Relaxed surfaces of SiAsS (P-1)

Miller indices refer to the conventional cell with roughly a = 4.5 Å, b = 5.9 Å, c = 6.7 Å, alpha = 67.6°, beta = 80.7°, gamma = 90.0°. A slab's termination, or an adsorbate's site, needn't be the most stable one. Unless it was free, the lattice is the bulk crystal's, which may come from another functional.

A (001) slab (6 As, 6 S and 6 Si atoms), relaxed in r2SCAN+rVV10:
18
Lattice="4.3955 0 0 0.0098 5.8475 0 0 0 27.4764" pbc="T T F"
S 4.177 4.137 6.906
As 2.166 1.207 7.251
Si 0.646 2.734 8.288
Si 0.651 5.533 8.294
As 3.513 1.215 9.333
S 1.532 4.128 9.671
S 0.964 0.738 12.364
As 3.379 3.646 12.693
Si 1.849 2.135 13.745
Si 1.855 5.172 13.731
As 0.325 3.661 14.783
S 2.731 0.722 15.112
S 2.173 3.179 17.806
As 0.182 0.245 18.144
Si 3.053 1.775 19.182
Si 3.058 4.574 19.188
As 1.529 0.253 20.225
S 3.922 3.17 20.571
